Crystal record: BaSr2PbSb2O (I4mm)

BaSr2PbSb2O was built from BaSr3Sb2O (I4mm; itself a constructed crystal) by replacing 33.3% of the Sr by Pb in an ordered pattern.

Our DFT code relaxed the cell in HSE06, with our DFT code's soft PAW datasets, plane waves to 420 eV, Gaussian smearing of 0.02 eV. A copy was also relaxed with r2SCAN (our DFT code) and the hybrid r2SCAN0+SOC (our DFT code).

Computing times, on virtual CPUs of a shared AMD EPYC server
Method | k-points | One run
HSE06 (our DFT code) | 5×5×5 | 48 s on 4 CPUs
r2SCAN (our DFT code) | 5×5×5 | 53 s on 1 CPU
TASK (GPAW) | 5×5×5 | not given
v2-sregTM (VASP) | 5×5×5 | not given
r2SCAN0+SOC (our DFT code) | 3×3×3 | 3.3 min on 6 CPUs
One run is the wall time to compute the 7-atom cell from scratch, at fixed geometry with those k-points, plus any analysis of its bands, orbitals and charges, which differs between methods. Semilocal runs correct the energies, forces and stresses of r2SCAN0+SOC (our DFT code) for a coarse k-mesh, and a single run's time leaves them out.

A machine-learned potential finds that this structure, once disturbed, distorts and gains at least 11 meV per atom. The r2SCAN0+SOC k-mesh misses a band edge, which was reached by a step of 0.12 eV along the r2SCAN bands. r2SCAN0 is a global hybrid on r2SCAN. r2SCAN0 typically makes a semiconductor's gap 0.7 eV too wide.

The crystal is tetragonal, I4mm (No. 107), with a = 4.997 Å, c = 17.418 Å. Its sites are O 2a (0, 0, 0.8404); Pb 2a (0, 0, 0.6398); Sr 4b (0, 1/2, 0.3195); Sb 2a (0, 0, 0.4633), 2a (0, 0, 0.1865); Ba 2a (0, 0, 0.9916).

Property | Method and value
Band gap (eV) | HSE06 gives 1.14, r2SCAN gives 1.05, r2SCAN0+SOC gives 1.53
Formation energy (eV/atom) | HSE06 gives −1.386, r2SCAN gives −1.501
Volume per atom (Å³) | HSE06 gives 31.06, r2SCAN gives 31.22, r2SCAN0+SOC gives 30.90
Harmonic-mean electron mass (m_e) | r2SCAN gives 0.458
Harmonic-mean hole mass (m_e) | r2SCAN gives 0.27

In HSE06 the gap is indirect. PBEsol in our DFT code disagrees on the harmonic-mean electron mass, giving 0.339 m_e. Local-orbital PBEsol in the program SIESTA disagrees on the harmonic-mean electron mass, giving 0.342 m_e.

At 0 K, HSE06 finds it unstable, with imaginary vibration at the zone centre (down to 33i cm⁻¹), though local-orbital PBEsol in the program SIESTA finds no imaginary vibration at the zone centre.